Trigonal Pb3In2Zn2P4 from first principles

This crystal was modelled from Ca3Ag2Zn2P4 (P-3m1; itself a constructed crystal) by replacing Ca by Pb, then replacing Ag by In.

r2SCAN: meta-GGA DFT (VASP), gave the structure
HSE06: hybrid DFT (VASP), at the r2SCAN geometry
PBEsol: plane-wave DFT (Quantum ESPRESSO), relaxed for itself
PET-OMat-S: machine-learned potential, relaxed for itself

Computing times, on virtual CPUs of a shared Intel Xeon server
Method | k-points | One run
r2SCAN (VASP) | 8×8×2 | not given
r2SCAN (GPAW) | 8×8×2 | 21 min on 8 CPUs
PBEsol (Quantum ESPRESSO) | 8×8×2 | not given
OFR2 (VASP) | 8×8×2 | not given
HSE06 (VASP) | 8×8×2 | not given
PET-OMat-S | n/a | under 1 s on 1 CPU
One run is the wall time to compute the 11-atom cell from scratch, at fixed geometry with those k-points, plus any analysis of its bands, orbitals and charges, which differs between methods. HSE06 (VASP) takes its exact exchange from every second k-point along each axis.

An atom moved by 1.0 Å as the cell relaxed, so its bonds may not be those that it was built with. The cell's proportions changed by 22% as it relaxed. The formation energy's elemental references include orthorhombic P. HSE06 tends to make a metal's bands too wide and its moments too large, so a GGA is often nearer to measurement. The density of states is a broadened average over interpolated bands, and can be 20% or more from the value at the Fermi level itself.

Formation energy (eV/atom): r2SCAN gives −0.128, PBEsol gives −0.062, PET-OMat-S gives −0.058
Volume per atom (Å³): r2SCAN gives 23.13, PBEsol gives 22.37, PET-OMat-S gives 23.78
Bulk modulus (GPa): PET-OMat-S gives 49
Density of states within 0.4 eV of E_F (states/eV per atom): r2SCAN gives 0.25, HSE06 gives 0.21, PBEsol gives 0.28

It has no band gap in r2SCAN. It has none in HSE06 either.

At 0 K, PET-OMat-S finds it unstable, with imaginary vibration in a supercell of 44 atoms (down to 31i cm⁻¹).

The crystal is trigonal, P-3m1 (No. 164), with a = 4.024 Å, c = 18.145 Å. Its sites are P 2d (1/3, 2/3, 0.4109), 2d (2/3, 1/3, 0.1977); Pb 1a (0, 0, 0), 2c (0, 0, 0.3008); Zn 2d (2/3, 1/3, 0.4488); In 2d (1/3, 2/3, 0.1269).